Relaxed structures: P-3m1 TiS2(0001) on Pm-3m SrZrO3(100)

5 cells of TiS2(0001) on 3 of SrZrO3(100), with [1-100] along [011]; the film is strained by +2.9% and −0.9% in the plane and −0.6% along its normal. The learned potential PET-MAD placed the film on the substrate, for up to three pairs of terminations. DFT then relaxed up to 6 Å on each side of the interface, with the rest of the substrate held and the rest of the film rigid, and the same atoms of each slab alone.

The interface (45 O, 40 S, 15 Sr, 20 Ti and 15 Zr atoms), relaxed in r2SCAN+rVV10:
135
Lattice="4.1398 4.1398 0 -8.2797 4.1398 0 0 0 56" pbc="T T F"
O -2.088 2.053 7.393
O 2.052 2.053 7.393
O -2.088 6.193 7.393
Sr -8.268 4.151 7.704
Sr -4.128 4.151 7.704
Sr 0.012 4.151 7.704
Zr -2.071 2.069 9.419
Zr 2.069 2.069 9.419
Zr -2.071 6.209 9.419
O -0.002 2.063 9.476
O -6.213 4.137 9.475
O -2.073 4.137 9.475
O 2.067 4.137 9.475
O -4.142 6.203 9.476
O -0.003 6.203 9.476
O -2.07 2.069 11.55
O 2.069 2.069 11.55
Sr -4.14 4.137 11.611
Sr 0 4.137 11.611
O -2.07 6.209 11.55
Sr -4.14 8.277 11.611
O -4.14 2.07 13.606
Zr -2.07 2.07 13.606
O 0 2.07 13.606
Zr 2.07 2.07 13.606
O -6.21 4.14 13.606
O -2.07 4.14 13.606
O 2.07 4.14 13.606
O -4.14 6.21 13.606
Zr -2.07 6.21 13.606
Sr 0 0 15.676
O -2.07 2.07 15.676
O 2.07 2.07 15.676
Sr -4.14 4.14 15.676
Sr 0 4.14 15.676
O -2.07 6.21 15.676
O -4.14 2.07 17.746
Zr -2.07 2.07 17.746
O 0 2.07 17.746
Zr 2.07 2.07 17.746
O -6.21 4.14 17.746
O -2.07 4.14 17.746
O 2.07 4.14 17.746
O -4.14 6.21 17.746
Zr -2.07 6.21 17.746
Sr 0 0 19.816
O -2.07 2.07 19.816
O 2.07 2.07 19.816
Sr -4.14 4.14 19.816
Sr 0 4.14 19.816
O -2.07 6.21 19.816
O 0.005 2.426 21.812
O -6.106 4.14 21.79
O -2.471 4.122 21.841
O -0.002 5.795 21.797
Zr -2.077 2.081 21.861
Zr 2.086 2.11 21.874
O 2.412 4.176 21.909
Zr -2.055 6.178 21.87
O -4.118 6.287 22.11
O 1.815 1.939 23.914
O -2.128 2.166 23.952
Sr -8.269 4.139 24.01
Sr -4.132 4.163 24.013
O -1.772 6.24 23.95
Sr 0.009 4.146 24.054
O -4.131 6.23 25.606
O 2.115 4.14 25.682
Zr -2.065 2.076 25.935
Zr 2.063 2.072 25.876
O -6.172 4.147 25.891
O -2.128 4.155 25.87
Zr -2.049 6.224 25.911
O -0.005 2.139 25.965
O 0.017 6.14 26.092
S -2.989 6.949 28.744
S -1.366 1.185 28.752
S 1.969 2.004 28.758
S -3.827 3.656 28.765
S -0.518 4.488 28.765
Ti 0.563 0.588 30.137
Ti -1.907 3.115 30.169
Ti 1.37 3.938 30.172
Ti -4.368 5.538 30.173
Ti -1.052 6.398 30.171
S 0.018 2.519 31.537
S 3.324 3.362 31.521
S -5.798 4.196 31.536
S -3.294 1.709 31.565
S -2.468 5.026 31.567
S -1.382 1.15 34.478
S 1.93 1.978 34.478
S -3.866 3.634 34.478
S -0.554 4.462 34.478
S -3.038 6.946 34.478
Ti 0.542 0.591 35.871
Ti -1.941 3.075 35.871
Ti 1.37 3.903 35.871
Ti -4.425 5.559 35.871
Ti -1.114 6.387 35.871
S -3.332 1.686 37.263
S -0.02 2.514 37.263
S 3.292 3.342 37.263
S -5.816 4.17 37.263
S -2.504 4.998 37.263
S -1.382 1.15 40.169
S 1.93 1.978 40.169
S -3.866 3.634 40.169
S -0.554 4.462 40.169
S -3.038 6.946 40.169
Ti 0.542 0.591 41.562
Ti -1.941 3.075 41.562
Ti 1.37 3.903 41.562
Ti -4.425 5.559 41.562
Ti -1.114 6.387 41.562
S -3.332 1.686 42.953
S -0.02 2.514 42.953
S 3.292 3.342 42.953
S -5.816 4.17 42.953
S -2.504 4.998 42.953
S -1.426 1.111 45.852
S 1.886 1.939 45.852
S -3.91 3.595 45.852
S -0.598 4.423 45.852
S -3.082 6.907 45.852
Ti 0.495 0.543 47.242
Ti -1.989 3.027 47.242
Ti 1.323 3.855 47.242
Ti -4.473 5.511 47.242
Ti -1.161 6.339 47.242
S -0.067 2.472 48.637
S 3.244 3.3 48.637
S -5.863 4.128 48.637
S -2.551 4.956 48.637
S 0.761 5.784 48.637

The strained slab of P-3m1 TiS2(0001) alone (40 S and 20 Ti atoms), relaxed in r2SCAN+rVV10:
60
Lattice="4.1398 4.1398 0 -8.2797 4.1398 0 0 0 33.6" pbc="T T F"
S -1.331 1.22 6.877
S 1.982 2.048 6.877
S -3.814 3.704 6.878
S -0.502 4.532 6.878
S -2.986 7.015 6.877
Ti 0.592 0.643 8.265
Ti -1.884 3.134 8.276
Ti 1.422 3.957 8.274
Ti -4.373 5.614 8.274
Ti -1.056 6.447 8.277
S -3.28 1.753 9.664
S 0.031 2.58 9.663
S 3.343 3.409 9.662
S -5.767 4.237 9.662
S -2.453 5.066 9.664
S -1.369 1.179 12.565
S 1.943 2.007 12.565
S -3.853 3.663 12.565
S -0.541 4.491 12.565
S -3.025 6.975 12.565
Ti 0.555 0.62 13.958
Ti -1.928 3.104 13.958
Ti 1.383 3.932 13.958
Ti -4.412 5.588 13.958
Ti -1.1 6.416 13.958
S -3.319 1.715 15.349
S -0.007 2.543 15.349
S 3.305 3.371 15.349
S -5.803 4.199 15.349
S -2.491 5.027 15.349
S -1.369 1.179 18.256
S 1.943 2.007 18.256
S -3.853 3.663 18.256
S -0.541 4.491 18.256
S -3.025 6.975 18.256
Ti 0.555 0.62 19.649
Ti -1.928 3.104 19.649
Ti 1.383 3.932 19.649
Ti -4.412 5.588 19.649
Ti -1.1 6.416 19.649
S -3.319 1.715 21.04
S -0.007 2.543 21.04
S 3.305 3.371 21.04
S -5.803 4.199 21.04
S -2.491 5.027 21.04
S -1.413 1.14 23.939
S 1.899 1.968 23.939
S -3.897 3.624 23.939
S -0.585 4.452 23.939
S -3.069 6.936 23.939
Ti 0.508 0.572 25.329
Ti -1.976 3.056 25.329
Ti 1.336 3.884 25.329
Ti -4.459 5.54 25.329
Ti -1.148 6.368 25.329
S -0.054 2.501 26.723
S 3.258 3.329 26.723
S -5.85 4.157 26.723
S -2.538 4.985 26.723
S 0.774 5.813 26.723

The interface (45 O, 40 S, 15 Sr, 20 Ti and 15 Zr atoms), relaxed in r2SCAN+rVV10:
135
Lattice="4.1398 4.1398 0 -8.2797 4.1398 0 0 0 56" pbc="T T F"
Zr -2.072 2.065 7.488
O 0.002 2.064 7.501
O -6.204 4.136 7.501
O -2.064 4.136 7.501
O 2.075 4.136 7.501
Zr -6.212 6.205 7.488
O -4.138 6.204 7.501
Zr -2.072 6.205 7.488
O 0.002 6.204 7.501
Sr -4.148 4.134 9.322
Sr -0.008 4.134 9.322
Sr 4.132 4.134 9.322
O -2.065 2.068 9.441
O -6.205 6.208 9.441
O -2.065 6.208 9.441
O -4.136 2.07 11.528
Zr -2.069 2.069 11.533
O 0.004 2.07 11.528
O -6.196 4.139 11.53
O -2.056 4.139 11.53
O 2.084 4.139 11.53
Zr -6.209 6.209 11.533
O -4.136 6.21 11.528
Zr -2.069 6.209 11.533
Sr 0 0 13.579
O -2.07 2.07 13.579
O 2.07 2.07 13.579
Sr -4.14 4.14 13.579
Sr 0 4.14 13.579
O -2.07 6.21 13.579
O -4.14 2.07 15.649
Zr -2.07 2.07 15.649
O 0 2.07 15.649
Zr 2.07 2.07 15.649
O -6.21 4.14 15.649
O -2.07 4.14 15.649
O 2.07 4.14 15.649
O -4.14 6.21 15.649
Zr -2.07 6.21 15.649
Sr 0 0 17.719
O -2.07 2.07 17.719
O 2.07 2.07 17.719
Sr -4.14 4.14 17.719
Sr 0 4.14 17.719
O -2.07 6.21 17.719
O -4.14 2.07 19.789
Zr -2.07 2.07 19.789
O 0 2.07 19.789
Zr 2.07 2.07 19.789
O -6.21 4.14 19.789
O -2.07 4.14 19.789
O 2.07 4.14 19.789
O -4.14 6.21 19.789
Zr -2.07 6.21 19.789
Sr 0.016 0.075 21.828
Sr -4.138 4.162 21.826
Sr 0.004 4.211 21.829
O -6.304 6 21.799
O -2.241 2.159 21.872
O -1.837 6.156 21.889
O -4.117 6.404 23.581
O 2.248 4.177 23.675
Zr 2.1 2.108 23.828
O 0.011 2.312 23.75
Zr -2.131 2.069 23.997
O -5.986 4.149 23.983
O -2.505 4.114 24.018
Zr -2.072 6.182 24.011
O -0.037 5.798 24.28
Sr 4.041 4.052 25.734
Sr -4.251 4.426 25.849
O -1.597 1.938 25.945
O 2.19 2.26 25.872
Sr 0.091 3.798 25.857
O -2.615 6.281 25.959
S 0.663 1.345 28.633
S -5.147 2.987 28.63
S -1.832 3.826 28.622
S 1.501 4.658 28.635
S -4.312 6.31 28.65
Ti -3.214 2.434 30.038
Ti 0.098 3.262 30.047
Ti -5.697 4.921 30.046
Ti 3.412 4.084 30.053
Ti -2.392 5.743 30.057
S -1.3 1.874 31.425
S 2.008 2.699 31.432
S -3.775 4.353 31.428
S -0.465 5.185 31.422
S -2.949 7.669 31.431
S 0.609 1.295 34.354
S -5.187 2.951 34.354
S -1.875 3.779 34.354
S 1.437 4.607 34.354
S -4.359 6.263 34.354
Ti -3.262 2.392 35.748
Ti 0.049 3.22 35.748
Ti 3.361 4.048 35.748
Ti -5.746 4.875 35.748
Ti -2.434 5.704 35.748
S -1.341 1.831 37.139
S 1.971 2.659 37.139
S -3.825 4.315 37.139
S -0.513 5.143 37.139
S -2.997 7.627 37.139
S 0.609 1.295 40.045
S -5.187 2.951 40.045
S -1.875 3.779 40.045
S 1.437 4.607 40.045
S -4.359 6.263 40.045
Ti -3.262 2.392 41.438
Ti 0.049 3.22 41.438
Ti 3.361 4.048 41.438
Ti -5.746 4.875 41.438
Ti -2.434 5.704 41.438
S -1.341 1.831 42.83
S 1.971 2.659 42.83
S -3.825 4.315 42.83
S -0.513 5.143 42.83
S -2.997 7.627 42.83
S 0.565 1.256 45.729
S -5.231 2.912 45.729
S -1.919 3.74 45.729
S 1.393 4.567 45.729
S -4.403 6.223 45.729
Ti -3.31 2.344 47.118
Ti 0.002 3.172 47.118
Ti 3.314 4 47.118
Ti -5.794 4.828 47.118
Ti -2.482 5.656 47.118
S -1.388 1.789 48.513
S 1.924 2.617 48.513
S -3.872 4.272 48.513
S -0.56 5.101 48.513
S -3.044 7.584 48.513
